Relaxed surfaces of WHf15O32 (P1)

Miller indices refer to the conventional cell with roughly a = 9.5 Å, b = 8.5 Å, c = 9.5 Å, alpha = 110.9°, beta = 113.8°, gamma = 108.0°. A slab's termination, or an adsorbate's site, needn't be the most stable one. Unless it was free, the lattice is the bulk crystal's, which may come from another functional.

A (01-1) slab (30 Hf, 64 O and 2 W atoms, net moment 4 μB), relaxed in r2SCAN with the first 44 atoms held:
96
Lattice="8.4747 0 0 -3.3858 8.8667 0 0 0 28.3842" pbc="T T F"
O 3.95 8.76 11.343
O 1.374 4.275 11.365
Hf 0.892 6.399 11.443
Hf 6.825 1.962 11.457
O 4.746 2.43 11.503
O -1.199 6.876 11.494
Hf 3.576 4.326 11.769
Hf -2.338 8.787 11.758
O 0.308 1.746 12.348
O 2.832 6.147 12.296
O 1.258 8.175 12.399
O -1.246 3.731 12.462
Hf 3.868 1.108 12.977
Hf -2.062 5.549 12.974
O 2.711 2.994 13.233
O 5.268 7.444 13.226
W 0.634 3.515 13.261
Hf 3.184 7.911 13.281
O 6.077 1.146 13.385
O 0.153 5.597 13.367
O 2.187 0.082 13.546
O 4.728 4.52 13.547
O -0.418 2.732 14.837
O 2.115 7.162 14.847
O 4.161 1.673 15.011
O -1.774 6.111 15.009
Hf 3.654 3.771 15.109
O 1.554 4.246 15.106
Hf -2.271 8.216 15.118
O 4.119 8.672 15.167
Hf 6.377 1.727 15.413
Hf 0.422 6.145 15.416
O 5.584 3.519 15.989
O -0.338 7.95 15.989
O 1.482 1.111 16.089
O 4.018 5.551 16.068
Hf 0.708 2.922 16.616
Hf 3.25 7.352 16.643
O 5.502 0.394 16.905
O -0.435 4.828 16.895
Hf 5.952 5.291 16.947
Hf 3.412 0.86 16.952
O 2.903 2.974 17.043
O 5.447 7.393 17.063
O -0.14 3.483 7.472
O 2.405 7.919 7.46
O 4.64 2.624 7.647
O -1.284 7.054 7.642
O 7.964 0.67 7.804
O 2.031 5.099 7.804
Hf 1.461 0.096 8.04
Hf 4 4.533 8.046
Hf 6.778 2.517 8.11
Hf 0.854 6.945 8.103
O 1.952 1.977 8.607
O 6.02 4.406 8.602
O 4.496 6.411 8.616
O 0.091 8.835 8.609
Hf 0.993 3.748 9.091
Hf 3.54 8.19 9.081
O 5.885 1.182 9.561
Hf 3.85 1.673 9.575
O -0.042 5.615 9.565
Hf -2.082 6.107 9.58
O 3.315 3.798 9.732
O -2.606 8.23 9.724
O -0.647 2.764 9.875
O 1.91 7.188 9.859
O 2.735 0.929 11.134
O 5.296 5.324 11.142
O 7.507 1.917 17.238
O 1.566 6.332 17.272
O 2.412 0.027 18.52
O 4.921 4.5 18.522
O 0.992 3.481 18.675
O 3.577 7.927 18.674
Hf 6.373 1.144 18.819
O 4.321 1.65 18.831
Hf 0.417 5.572 18.828
O -1.599 6.071 18.821
Hf 3.3 3.477 19.302
Hf -2.68 7.947 19.263
O -0.171 0.886 19.74
O 6.742 2.855 19.795
O 2.329 5.289 19.847
O 0.802 7.226 19.875
Hf 3.414 0.271 20.28
Hf 5.975 4.742 20.281
W 2.808 7.089 20.305
Hf 0.295 2.733 20.358
O 4.734 6.583 20.509
O 5.622 0.147 20.605
O 2.262 2.137 20.588
O -0.364 4.643 20.732
O 4.427 3.766 20.919
O -1.535 8.184 20.9

A (11-1) slab (30 Hf, 64 O and 2 W atoms, net moment 4 μB), relaxed in r2SCAN with the first 40 atoms held:
96
Lattice="10.2233 0 0 0.0008 10.3434 0 0 0 25.27" pbc="T T F"
O 7.702 0.881 10.848
O 2.551 0.845 10.885
O 2.607 6.029 10.859
O 7.717 6.035 10.864
Hf 0.887 4.953 11.134
Hf 5.995 4.95 11.139
W 0.856 10.12 11.105
Hf 5.998 10.122 11.136
Hf 8.91 2.348 11.576
Hf 3.767 2.357 11.57
Hf 8.904 7.539 11.565
Hf 3.766 7.551 11.573
O 2.059 3.449 11.845
O 2.059 8.634 11.845
O 7.179 8.62 11.846
O 7.196 3.469 11.875
O 0.273 1.249 12.547
O 5.364 1.256 12.543
O 0.249 6.428 12.545
O 5.358 6.425 12.556
O 9.987 9.117 12.714
O 4.857 3.911 12.758
O 9.972 3.918 12.778
O 4.872 9.089 12.772
O 3.06 1.728 13.474
O 8.169 1.723 13.47
O 3.041 6.901 13.466
O 8.169 6.89 13.471
Hf 1.333 2.799 13.744
Hf 6.438 2.799 13.74
Hf 1.333 7.993 13.725
Hf 6.449 7.974 13.743
Hf 4.229 0.215 14.18
Hf 9.353 0.222 14.175
Hf 4.23 5.393 14.177
Hf 9.344 5.386 14.19
O 2.507 4.315 14.449
O 7.629 9.482 14.447
O 7.609 4.299 14.523
O 2.519 9.475 14.469
O 4.422 4.132 7.679
O 9.527 4.118 7.689
O 4.396 9.29 7.686
O 9.545 9.306 7.683
O 2.124 1.588 8.096
O 7.238 1.608 8.087
O 2.139 6.799 8.086
O 7.245 6.778 8.08
Hf 0.531 2.845 8.602
Hf 5.633 2.849 8.593
Hf 0.53 8.02 8.596
Hf 5.641 8.019 8.588
Hf 3.289 0.172 8.883
Hf 8.41 0.19 8.873
Hf 3.3 5.366 8.866
Hf 8.404 5.356 8.869
O 1.753 4.181 9.294
O 6.863 4.17 9.31
O 6.861 9.351 9.296
O 1.737 9.337 9.38
O 4.858 1.288 9.775
O 10.016 1.282 9.802
O 4.897 6.464 9.767
O 10.003 6.469 9.769
O 4.505 3.787 10.228
O 9.623 3.787 10.235
O 4.508 8.966 10.229
O 9.595 8.981 10.222
O 0.618 1.372 15.088
O 5.734 1.371 15.079
O 0.596 6.546 15.068
O 5.757 6.52 15.073
O 0.243 3.858 15.531
O 5.275 3.888 15.452
O 0.227 9.035 15.529
O 5.349 9.017 15.527
O 3.393 0.984 16.035
O 8.496 0.993 16.022
O 3.384 6.172 16.005
O 8.51 6.047 16.071
W 6.941 4.799 16.39
Hf 1.824 4.991 16.439
Hf 6.928 10.159 16.441
Hf 1.888 10.089 16.46
Hf 9.774 2.275 16.726
Hf 4.622 2.364 16.732
Hf 4.673 7.425 16.724
Hf 9.666 7.458 16.719
O 2.979 3.568 17.223
O 8.176 3.615 17.215
O 3.085 8.692 17.234
O 8.052 8.703 17.22
O 5.875 6.003 17.53
O 0.749 0.992 17.631
O 5.836 1.05 17.627
O 0.727 6.243 17.627
